Relaxed structures from a DFT study of SiCl2SiCl3 adsorbed on Co/Si-terminated CoSi(100)

They can include metastable forms and reference structures, such as a clean host or a free molecule. Learned potentials proposed many of the starting structures, and made any amorphous part.

A slab (Cl5Co48Si50), relaxed in rev-vdW-DF2 with the first 48 atoms held:
103
Lattice="12.4992 0 0 -3.1248 9.3744 0 0 0 25" pbc="T T F"
Co 0 2.219 6
Co 6.25 2.219 6
Co 3.125 5.344 6
Co 9.374 5.344 6
Co 0 8.469 6
Co 6.25 8.469 6
Si 0.983 0 6.055
Si 7.232 0 6.055
Si 4.107 3.125 6.055
Si 10.357 3.125 6.055
Si 0.983 6.25 6.055
Si 7.232 6.25 6.055
Si 4.687 0.58 6.874
Si 10.937 0.58 6.874
Co 2.468 1.562 6.929
Co 8.718 1.562 6.929
Si 1.562 3.704 6.874
Si 7.812 3.704 6.874
Co -0.657 4.687 6.929
Co 5.593 4.687 6.929
Si -1.562 6.829 6.874
Si 4.687 6.829 6.874
Co 2.468 7.812 6.929
Co 8.718 7.812 6.929
Co 4.687 2.468 8.21
Co 10.937 2.468 8.21
Co 1.562 5.593 8.21
Co 7.812 5.593 8.21
Co -1.562 8.718 8.21
Co 4.687 8.718 8.21
Si 0.58 1.562 8.264
Si 6.829 1.562 8.264
Si 3.704 4.687 8.264
Si 9.954 4.687 8.264
Si 0.58 7.812 8.264
Si 6.829 7.812 8.264
Co 5.344 0 9.139
Co 11.594 0 9.139
Si 3.125 0.983 9.084
Si 9.374 0.983 9.084
Co 2.219 3.125 9.139
Co 8.469 3.125 9.139
Si 0 4.107 9.084
Si 6.25 4.107 9.084
Co -0.906 6.25 9.139
Co 5.344 6.25 9.139
Si 3.125 7.232 9.084
Si 9.374 7.232 9.084
Co 0.017 2.22 10.433
Co 6.264 2.218 10.425
Co 3.129 5.336 10.449
Co 9.391 5.335 10.432
Co 0.006 8.469 10.436
Co 6.272 8.456 10.414
Si 0.982 0.004 10.495
Si 7.239 0.009 10.461
Si 4.117 3.121 10.491
Si 10.357 3.124 10.485
Si 0.979 6.248 10.481
Si 7.246 6.242 10.485
Si 10.94 0.549 11.301
Si 4.702 0.578 11.318
Co 8.729 1.534 11.3
Co 2.476 1.562 11.338
Si 1.583 3.696 11.311
Si 7.825 3.69 11.305
Co -0.636 4.687 11.319
Co 5.621 4.677 11.329
Si -1.556 6.817 11.33
Si 4.732 6.817 11.286
Co 2.46 7.805 11.302
Co 8.739 7.777 11.308
Co 4.744 8.739 12.549
Co 10.94 2.449 12.589
Co 4.732 2.468 12.62
Co 7.855 5.61 12.619
Co -1.537 8.738 12.625
Co 1.607 5.589 12.713
Si 6.853 1.52 12.837
Si 3.766 4.611 12.781
Si 9.965 4.667 12.849
Si 0.57 7.826 12.773
Si 6.844 7.777 12.831
Si 0.601 1.512 12.854
Si 3.238 7.193 13.312
Co 8.452 3.061 13.409
Si -0.012 3.946 13.367
Co 8.441 9.305 13.419
Si 3.197 0.946 13.472
Si 9.443 0.917 13.472
Co 2.178 3.074 13.512
Si 6.348 4.048 13.482
Co -0.894 6.153 13.501
Co 5.305 6.176 13.499
Si 9.451 7.191 13.473
Co 2.215 9.271 13.502
Si 1.617 5.674 14.902
Cl 2.234 3.827 15.886
Cl -0.207 6.255 15.919
Cl 5.175 6.679 15.944
Cl 2.706 9.197 15.929
Si 3.101 7.119 16.181
Cl 2.812 6.839 18.207

A slab (Cl5Co48Si50), relaxed in rev-vdW-DF2 with the first 48 atoms held:
103
Lattice="12.4992 0 0 -3.1248 9.3744 0 0 0 25" pbc="T T F"
Co 0 2.219 6
Co 6.25 2.219 6
Co 3.125 5.344 6
Co 9.374 5.344 6
Co 0 8.469 6
Co 6.25 8.469 6
Si 0.983 0 6.055
Si 7.232 0 6.055
Si 4.107 3.125 6.055
Si 10.357 3.125 6.055
Si 0.983 6.25 6.055
Si 7.232 6.25 6.055
Si 4.687 0.58 6.874
Si 10.937 0.58 6.874
Co 2.468 1.562 6.929
Co 8.718 1.562 6.929
Si 1.562 3.704 6.874
Si 7.812 3.704 6.874
Co -0.657 4.687 6.929
Co 5.593 4.687 6.929
Si -1.562 6.829 6.874
Si 4.687 6.829 6.874
Co 2.468 7.812 6.929
Co 8.718 7.812 6.929
Co 4.687 2.468 8.21
Co 10.937 2.468 8.21
Co 1.562 5.593 8.21
Co 7.812 5.593 8.21
Co -1.562 8.718 8.21
Co 4.687 8.718 8.21
Si 0.58 1.562 8.264
Si 6.829 1.562 8.264
Si 3.704 4.687 8.264
Si 9.954 4.687 8.264
Si 0.58 7.812 8.264
Si 6.829 7.812 8.264
Co 5.344 0 9.139
Co 11.594 0 9.139
Si 3.125 0.983 9.084
Si 9.374 0.983 9.084
Co 2.219 3.125 9.139
Co 8.469 3.125 9.139
Si 0 4.107 9.084
Si 6.25 4.107 9.084
Co -0.906 6.25 9.139
Co 5.344 6.25 9.139
Si 3.125 7.232 9.084
Si 9.374 7.232 9.084
Co 0.019 2.215 10.424
Co 6.257 2.211 10.438
Co 3.122 5.333 10.418
Co 9.387 5.337 10.422
Co 0.02 8.487 10.434
Co 6.261 8.458 10.428
Si 0.986 0.015 10.496
Si 4.111 3.117 10.491
Si 10.366 3.116 10.486
Si 0.977 6.258 10.487
Si 7.231 6.253 10.486
Si 4.112 9.365 10.497
Si 4.704 0.585 11.316
Si 10.951 0.556 11.305
Co 8.755 1.523 11.303
Si 1.564 3.691 11.316
Si 7.845 3.691 11.275
Co -0.639 4.658 11.301
Co 5.605 4.66 11.322
Si -1.561 6.824 11.29
Si 4.705 6.821 11.32
Co 2.476 7.794 11.302
Co 8.723 7.785 11.311
Co 2.483 1.586 11.369
Co 11.009 2.484 12.601
Co 1.566 5.591 12.618
Co 7.858 5.616 12.598
Co -1.534 8.731 12.596
Co 4.725 8.724 12.626
Co 4.767 2.52 12.703
Si 3.652 4.725 12.688
Si 6.902 1.511 12.838
Si 9.979 4.681 12.823
Si 0.624 1.548 12.873
Si 0.618 7.786 12.877
Si 6.834 7.753 12.9
Co 8.504 3.054 13.373
Si 6.437 4.016 13.4
Co -0.924 6.207 13.376
Co 8.461 9.312 13.412
Co 2.193 9.354 13.431
Si 3.177 0.848 13.454
Si 9.487 0.927 13.463
Si 0.045 4.077 13.48
Co 5.28 6.117 13.48
Si 3.167 7.215 13.454
Si 9.459 7.187 13.456
Co 2.274 3.039 13.71
Si 4.229 3.057 14.824
Cl 4.945 5.061 15.63
Si 1.468 2.916 15.769
Cl -0.569 3.796 15.894
Cl 4.913 1.837 16.374
Cl 1.048 1.004 16.505
Cl 2.235 3.939 17.415

A slab (Cl5Co48Si50), relaxed in rev-vdW-DF2 with the first 48 atoms held:
103
Lattice="12.4992 0 0 -3.1248 9.3744 0 0 0 25" pbc="T T F"
Co 0 2.219 6
Co 6.25 2.219 6
Co 3.125 5.344 6
Co 9.374 5.344 6
Co 0 8.469 6
Co 6.25 8.469 6
Si 0.983 0 6.055
Si 7.232 0 6.055
Si 4.107 3.125 6.055
Si 10.357 3.125 6.055
Si 0.983 6.25 6.055
Si 7.232 6.25 6.055
Si 4.687 0.58 6.874
Si 10.937 0.58 6.874
Co 2.468 1.562 6.929
Co 8.718 1.562 6.929
Si 1.562 3.704 6.874
Si 7.812 3.704 6.874
Co -0.657 4.687 6.929
Co 5.593 4.687 6.929
Si -1.562 6.829 6.874
Si 4.687 6.829 6.874
Co 2.468 7.812 6.929
Co 8.718 7.812 6.929
Co 4.687 2.468 8.21
Co 10.937 2.468 8.21
Co 1.562 5.593 8.21
Co 7.812 5.593 8.21
Co -1.562 8.718 8.21
Co 4.687 8.718 8.21
Si 0.58 1.562 8.264
Si 6.829 1.562 8.264
Si 3.704 4.687 8.264
Si 9.954 4.687 8.264
Si 0.58 7.812 8.264
Si 6.829 7.812 8.264
Co 5.344 0 9.139
Co 11.594 0 9.139
Si 3.125 0.983 9.084
Si 9.374 0.983 9.084
Co 2.219 3.125 9.139
Co 8.469 3.125 9.139
Si 0 4.107 9.084
Si 6.25 4.107 9.084
Co -0.906 6.25 9.139
Co 5.344 6.25 9.139
Si 3.125 7.232 9.084
Si 9.374 7.232 9.084
Co 0.013 2.208 10.432
Co 6.249 2.226 10.412
Co 9.395 5.34 10.425
Co 3.138 5.351 10.435
Co 0.015 8.464 10.428
Co 6.28 8.457 10.417
Si 4.113 9.368 10.449
Si 4.102 3.141 10.493
Si 10.361 3.128 10.489
Si 7.247 6.233 10.488
Si 0.983 6.251 10.505
Si -2.131 9.367 10.494
Si 4.682 0.575 11.323
Si 10.981 0.558 11.302
Co 2.48 1.535 11.317
Co 8.725 1.551 11.277
Si 1.564 3.689 11.31
Si 7.824 3.687 11.311
Co -0.644 4.651 11.32
Si -1.54 6.807 11.307
Si 4.696 6.813 11.315
Co 2.465 7.82 11.339
Co 8.751 7.788 11.329
Co 5.597 4.698 11.351
Co 4.727 8.729 12.54
Co 4.711 2.508 12.605
Co 10.951 2.462 12.608
Co 1.607 5.605 12.622
Co 7.856 5.552 12.613
Co -1.505 8.726 12.623
Si 6.814 1.537 12.682
Si 6.852 7.737 12.733
Si 0.579 1.506 12.863
Si 9.962 4.596 12.913
Si 3.733 4.676 12.883
Si 0.622 7.8 12.904
Si 9.447 0.865 13.35
Co 2.191 3.062 13.421
Co -0.912 6.177 13.407
Si 3.214 0.952 13.473
Si 0.082 4.045 13.472
Si 6.314 4.061 13.505
Co 5.344 6.23 13.549
Si 9.486 7.128 13.452
Si 3.2 7.202 13.452
Co 8.425 9.234 13.511
Co 2.263 9.334 13.524
Co 8.397 2.901 13.559
Si 8.02 1.811 15.46
Cl 6.107 0.649 15.704
Cl 5.745 7.04 15.815
Cl 8.31 9.304 15.884
Si 6.183 9.133 16.255
Cl 8.056 2.826 17.288
Cl 6.119 9.022 18.315

A slab (Cl5Co48Si50), relaxed in rev-vdW-DF2 with the first 48 atoms held:
103
Lattice="12.4992 0 0 -3.1248 9.3744 0 0 0 25" pbc="T T F"
Co 0 2.219 6
Co 6.25 2.219 6
Co 3.125 5.344 6
Co 9.374 5.344 6
Co 0 8.469 6
Co 6.25 8.469 6
Si 0.983 0 6.055
Si 7.232 0 6.055
Si 4.107 3.125 6.055
Si 10.357 3.125 6.055
Si 0.983 6.25 6.055
Si 7.232 6.25 6.055
Si 4.687 0.58 6.874
Si 10.937 0.58 6.874
Co 2.468 1.562 6.929
Co 8.718 1.562 6.929
Si 1.562 3.704 6.874
Si 7.812 3.704 6.874
Co -0.657 4.687 6.929
Co 5.593 4.687 6.929
Si -1.562 6.829 6.874
Si 4.687 6.829 6.874
Co 2.468 7.812 6.929
Co 8.718 7.812 6.929
Co 4.687 2.468 8.21
Co 10.937 2.468 8.21
Co 1.562 5.593 8.21
Co 7.812 5.593 8.21
Co -1.562 8.718 8.21
Co 4.687 8.718 8.21
Si 0.58 1.562 8.264
Si 6.829 1.562 8.264
Si 3.704 4.687 8.264
Si 9.954 4.687 8.264
Si 0.58 7.812 8.264
Si 6.829 7.812 8.264
Co 5.344 0 9.139
Co 11.594 0 9.139
Si 3.125 0.983 9.084
Si 9.374 0.983 9.084
Co 2.219 3.125 9.139
Co 8.469 3.125 9.139
Si 0 4.107 9.084
Si 6.25 4.107 9.084
Co -0.906 6.25 9.139
Co 5.344 6.25 9.139
Si 3.125 7.232 9.084
Si 9.374 7.232 9.084
Co 0.012 2.216 10.428
Co 6.258 2.21 10.419
Co 3.136 5.349 10.433
Co 9.393 5.343 10.422
Co 0.014 8.467 10.431
Co 6.269 8.468 10.423
Si 4.107 3.121 10.487
Si 10.357 3.13 10.494
Si 7.239 6.245 10.486
Si 0.982 6.255 10.5
Si -2.14 9.37 10.495
Si 4.113 9.371 10.48
Si 4.701 0.57 11.329
Si 10.948 0.564 11.303
Co 2.484 1.541 11.307
Co 8.731 1.546 11.316
Si 1.563 3.698 11.309
Si 7.831 3.69 11.292
Co -0.645 4.662 11.318
Co 5.604 4.659 11.298
Si -1.555 6.814 11.311
Si 4.706 6.815 11.3
Co 2.477 7.811 11.343
Co 8.738 7.779 11.313
Co 4.735 2.498 12.613
Co 10.973 2.481 12.604
Co 1.6 5.614 12.62
Co 7.853 5.584 12.595
Co -1.513 8.739 12.62
Co 4.745 8.726 12.588
Si 0.6 1.549 12.843
Si 6.843 1.507 12.79
Si 3.724 4.664 12.84
Si 6.868 7.777 12.849
Si 9.965 4.634 12.903
Si 0.606 7.791 12.859
Si 3.201 0.959 13.447
Co 2.203 3.074 13.423
Si 6.345 4.047 13.442
Co -0.927 6.193 13.419
Co 5.353 6.174 13.407
Co 8.466 9.314 13.408
Si 9.477 0.922 13.474
Co 8.445 2.983 13.49
Si 0.081 4.067 13.48
Si 3.241 7.169 13.454
Si 9.464 7.177 13.47
Co 2.233 9.292 13.525
Si 8.118 2.945 15.654
Cl 5.493 0.247 15.888
Cl 6.473 4.168 16.358
Cl 5.556 8.758 16.518
Si 7.351 0.957 16.722
Cl 9.696 3.455 16.936
Cl 6.887 1.149 18.712

A slab (Cl5Co48Si50), relaxed in rev-vdW-DF2 with the first 48 atoms held:
103
Lattice="12.4992 0 0 -3.1248 9.3744 0 0 0 25" pbc="T T F"
Co 0 2.219 6
Co 6.25 2.219 6
Co 3.125 5.344 6
Co 9.374 5.344 6
Co 0 8.469 6
Co 6.25 8.469 6
Si 0.983 0 6.055
Si 7.232 0 6.055
Si 4.107 3.125 6.055
Si 10.357 3.125 6.055
Si 0.983 6.25 6.055
Si 7.232 6.25 6.055
Si 4.687 0.58 6.874
Si 10.937 0.58 6.874
Co 2.468 1.562 6.929
Co 8.718 1.562 6.929
Si 1.562 3.704 6.874
Si 7.812 3.704 6.874
Co -0.657 4.687 6.929
Co 5.593 4.687 6.929
Si -1.562 6.829 6.874
Si 4.687 6.829 6.874
Co 2.468 7.812 6.929
Co 8.718 7.812 6.929
Co 4.687 2.468 8.21
Co 10.937 2.468 8.21
Co 1.562 5.593 8.21
Co 7.812 5.593 8.21
Co -1.562 8.718 8.21
Co 4.687 8.718 8.21
Si 0.58 1.562 8.264
Si 6.829 1.562 8.264
Si 3.704 4.687 8.264
Si 9.954 4.687 8.264
Si 0.58 7.812 8.264
Si 6.829 7.812 8.264
Co 5.344 0 9.139
Co 11.594 0 9.139
Si 3.125 0.983 9.084
Si 9.374 0.983 9.084
Co 2.219 3.125 9.139
Co 8.469 3.125 9.139
Si 0 4.107 9.084
Si 6.25 4.107 9.084
Co -0.906 6.25 9.139
Co 5.344 6.25 9.139
Si 3.125 7.232 9.084
Si 9.374 7.232 9.084
Co 0.021 2.221 10.433
Co 6.265 2.208 10.421
Co 3.131 5.347 10.434
Co 9.387 5.338 10.428
Co 0.011 8.476 10.439
Co 6.265 8.458 10.416
Si 0.985 0.008 10.495
Si 4.118 3.12 10.484
Si 10.356 3.118 10.481
Si 7.238 6.242 10.491
Si 0.984 6.267 10.484
Si 4.107 9.37 10.484
Si 4.705 0.576 11.326
Si 10.943 0.551 11.302
Co 8.734 1.528 11.302
Co 2.475 1.57 11.342
Si 1.595 3.704 11.296
Si 7.823 3.685 11.301
Co -0.65 4.689 11.301
Co 5.629 4.652 11.299
Si -1.545 6.815 11.33
Si 4.707 6.812 11.291
Co 8.736 7.78 11.304
Co 2.465 7.798 11.359
Co 4.735 2.484 12.606
Co 10.952 2.452 12.591
Co 7.868 5.609 12.621
Co -1.542 8.728 12.617
Co 4.738 8.724 12.579
Co 1.61 5.597 12.651
Si 6.854 1.528 12.828
Si 3.764 4.638 12.8
Si 9.973 4.658 12.819
Si 6.853 7.793 12.844
Si 0.559 7.853 12.812
Si 0.624 1.505 12.88
Si 0.031 3.925 13.313
Co 8.456 3.06 13.403
Co 5.352 6.174 13.39
Co 8.452 9.309 13.418
Si 9.447 0.919 13.472
Si 3.197 0.984 13.488
Co 2.184 3.109 13.516
Si 6.35 4.051 13.473
Co -0.833 6.107 13.541
Si 3.267 7.151 13.457
Si 9.442 7.193 13.454
Co 2.212 9.295 13.501
Si 1.148 6.008 14.846
Cl 5.831 0.023 15.824
Cl 2.145 4.237 15.77
Cl -0.901 5.604 15.868
Si 1.351 7.852 16.356
Cl -0.408 8.902 16.616
Cl 1.993 7.195 18.197
